Relaxed crystal structures

Mg14ZnSn (P-6m2), relaxed in r2SCAN:
{"group": "P-6m2", "cell": {"a": 6.286, "c": 10.236}, "sites": [["Mg", "2g", 0, 0, 0.2502], ["Mg", "3j", 0.8345, 0.1655, 0], ["Mg", "3k", 0.8334, 0.1666, 0.5], ["Mg", "6n", 0.4989, 0.5011, 0.2439], ["Zn", "1c", "1/3", "2/3", 0], ["Sn", "1d", "1/3", "2/3", 0.5]]}

YScMg6 (P-43m), relaxed in r2SCAN:
{"group": "P-43m", "cell": {"a": 9.205}, "sites": [["Sc", "4e", 0.1246, 0.1246, 0.1246], ["Y", "4e", 0.633, 0.633, 0.633], ["Mg", "12i", 0.3746, 0.3746, 0.1167], ["Mg", "12i", 0.8823, 0.8823, 0.6278]]}

YScMg6 (Fm-3m), relaxed in r2SCAN:
{"group": "Fm-3m", "cell": {"a": 9.176}, "sites": [["Y", "4a", 0, 0, 0], ["Sc", "4b", 0.5, 0.5, 0.5], ["Mg", "24d", 0, 0.25, 0.25]]}

LiYMg6 (P-43m), relaxed in r2SCAN:
{"group": "P-43m", "cell": {"a": 9.148}, "sites": [["Li", "4e", 0.1218, 0.1218, 0.1218], ["Y", "4e", 0.6324, 0.6324, 0.6324], ["Mg", "12i", 0.3704, 0.3704, 0.116], ["Mg", "12i", 0.8823, 0.8823, 0.6295]]}

YMg5Ge (I4/mmm), relaxed in r2SCAN:
{"group": "I4/mmm", "cell": {"a": 4.276, "c": 34.108}, "sites": [["Mg", "4c", 0, 0.5, 0], ["Mg", "4e", 0, 0, 0.0689], ["Mg", "4e", 0, 0, 0.4292], ["Mg", "8g", 0, 0.5, 0.1399], ["Ge", "4e", 0, 0, 0.1977], ["Y", "4e", 0, 0, 0.2843]]}

LiLuMg6 (P-43m), relaxed in r2SCAN:
{"group": "P-43m", "cell": {"a": 9.07}, "sites": [["Li", "4e", 0.1225, 0.1225, 0.1225], ["Lu", "4e", 0.6287, 0.6287, 0.6287], ["Mg", "12i", 0.3721, 0.3721, 0.1201], ["Mg", "12i", 0.8799, 0.8799, 0.6289]]}

NdYMg6 (P-43m), relaxed in BEEF-vdW:
{"group": "P-43m", "cell": {"a": 9.44}, "sites": [["Nd", "4e", 0.1336, 0.1336, 0.1336], ["Y", "4e", 0.6322, 0.6322, 0.6322], ["Mg", "12i", 0.3801, 0.3801, 0.1204], ["Mg", "12i", 0.878, 0.878, 0.6144]]}

Li3Y4Mg29 (P3m1), relaxed in r2SCAN:
{"group": "P3m1", "cell": {"a": 9.794, "c": 10.421}, "sites": [["Y", "3d", 0.1123, 0.8877, 0.997], ["Y", "1a", 0, 0, 0.2693], ["Mg", "3d", 0.4464, 0.5536, -0.0039], ["Mg", "3d", 0.7722, 0.2278, 0.002], ["Mg", "6e", 0.3373, -0.0037, 0.254], ["Li", "1b", "1/3", "2/3", 0.2342], ["Mg", "1c", "2/3", "1/3", 0.2582], ["Mg", "3d", 0.1175, 0.8825, 0.5105], ["Mg", "3d", 0.4433, 0.5567, 0.5016], ["Mg", "3d", 0.7808, 0.2192, 0.4982], ["Mg", "6e", 0.3395, 0.0056, 0.7486], ["Mg", "1a", 0, 0, 0.7395], ["Li", "1b", "1/3", "2/3", 0.7613], ["Li", "1c", "2/3", "1/3", 0.7365]]}

YMg7 (P-43m), relaxed in r2SCAN:
{"group": "P-43m", "cell": {"a": 9.185}, "sites": [["Mg", "4e", 0.1211, 0.1211, 0.1211], ["Y", "4e", 0.6323, 0.6323, 0.6323], ["Mg", "12i", 0.3703, 0.3703, 0.1168], ["Mg", "12i", 0.8816, 0.8816, 0.6294]]}

YScMg14 (F-43m), relaxed in r2SCAN:
{"group": "F-43m", "cell": {"a": 18.209}, "sites": [["Y", "16e", 0.0662, 0.0662, 0.0662], ["Sc", "16e", 0.5625, 0.5625, 0.5625], ["Mg", "16e", 0.3113, 0.3113, 0.3113], ["Mg", "16e", 0.8107, 0.8107, 0.8107], ["Mg", "48h", 0.9353, 0.9353, 0.8092], ["Mg", "48h", 0.4371, 0.4371, 0.3122], ["Mg", "48h", 0.1909, 0.1909, 0.0642], ["Mg", "48h", 0.6882, 0.6882, 0.5642]]}

Ca6Sc4Mg19 (F-43m), relaxed in r2SCAN:
{"group": "F-43m", "cell": {"a": 14.712}, "sites": [["Ca", "24f", 0.2035, 0, 0], ["Sc", "16e", 0.1752, 0.1752, 0.1752], ["Mg", "16e", 0.8284, 0.8284, 0.8284], ["Mg", "16e", 0.3795, 0.3795, 0.3795], ["Mg", "16e", 0.6205, 0.6205, 0.6205], ["Mg", "24g", -0.0034, 0.25, 0.25], ["Mg", "4b", 0.5, 0.5, 0.5]]}

YScMg14 (Cm), relaxed in r2SCAN:
{"group": "Cm", "cell": {"a": 21.275, "b": 12.868, "c": 13.997, "beta": 128.24}, "sites": [["Y", "2a", 0, 0, 0], ["Y", "2a", 0.0632, 0, 0.3805], ["Y", "4b", 0.1291, 0.136, 0.2565], ["Sc", "2a", 0.5219, 0, 0.7951], ["Sc", "2a", 0.545, 0, 0.5887], ["Sc", "4b", 0.1677, 0.3741, 0.8405], ["Mg", "2a", 0.022, 0, 0.7891], ["Mg", "2a", 0.0441, 0, 0.5913], ["Mg", "2a", 0.2574, 0, 0.5108], ["Mg", "2a", 0.2764, 0, 0.2939], ["Mg", "2a", 0.2995, 0, 0.0872], ["Mg", "2a", 0.3193, 0, 0.8841], ["Mg", "2a", 0.5029, 0, 0.0046], ["Mg", "2a", 0.5638, 0, 0.379], ["Mg", "2a", 0.75, 0, 0.5069], ["Mg", "2a", 0.7741, 0, 0.3034], ["Mg", "2a", 0.7932, 0, 0.0897], ["Mg", "2a", 0.8077, 0, 0.8751], ["Mg", "4b", 0.0009, 0.2558, 0.9988], ["Mg", "4b", 0.0212, 0.2477, 0.7949], ["Mg", "4b", 0.0433, 0.2489, 0.59], ["Mg", "4b", 0.062, 0.2576, 0.3836], ["Mg", "4b", 0.1302, 0.3829, 0.2597], ["Mg", "4b", 0.149, 0.3748, 0.0505], ["Mg", "4b", 0.1511, 0.1264, 0.044], ["Mg", "4b", 0.1714, 0.1229, 0.8409], ["Mg", "4b", 0.1896, 0.3766, 0.6345], ["Mg", "4b", 0.1931, 0.1262, 0.6373], ["Mg", "4b", 0.2531, 0.2545, 0.5108], ["Mg", "4b", 0.2776, 0.2551, 0.3008], ["Mg", "4b", 0.295, 0.2461, 0.0889], ["Mg", "4b", 0.3167, 0.2507, 0.8811], ["Mg", "4b", 0.3729, 0.3751, 0.7487], ["Mg", "4b", 0.3776, 0.1244, 0.7566], ["Mg", "4b", 0.3954, 0.3786, 0.5452], ["Mg", "4b", 0.3971, 0.1265, 0.5454], ["Mg", "4b", 0.4157, 0.3746, 0.3394], ["Mg", "4b", 0.4177, 0.1237, 0.3347], ["Mg", "4b", 0.4348, 0.3697, 0.1283], ["Mg", "4b", 0.4451, 0.1246, 0.1317]]}

YScMg14 (P4/mmm), relaxed in r2SCAN:
{"group": "P4/mmm", "cell": {"a": 6.895, "c": 7.799}, "sites": [["Y", "1a", 0, 0, 0], ["Sc", "1c", 0.5, 0.5, 0], ["Mg", "1b", 0, 0, 0.5], ["Mg", "1d", 0.5, 0.5, 0.5], ["Mg", "2e", 0, 0.5, 0.5], ["Mg", "2f", 0, 0.5, 0], ["Mg", "8r", 0.2544, 0.2544, 0.2593]]}

YScMg14 (Amm2), relaxed in r2SCAN:
{"group": "Amm2", "cell": {"a": 5.131, "b": 6.514, "c": 22.294}, "sites": [["Y", "2a", 0, 0, 0], ["Mg", "2a", 0, 0, 0.253], ["Mg", "2a", 0, 0, 0.5047], ["Mg", "2a", 0, 0, 0.7511], ["Mg", "4d", 0, 0.2537, 0.1298], ["Mg", "4d", 0, 0.2469, 0.3738], ["Sc", "2b", 0.5, 0, 0.4209], ["Mg", "2b", 0.5, 0, 0.1638], ["Mg", "2b", 0.5, 0, 0.6716], ["Mg", "2b", 0.5, 0, 0.9115], ["Mg", "4e", 0.5, 0.2593, 0.0457], ["Mg", "4e", 0.5, 0.2453, 0.2914]]}
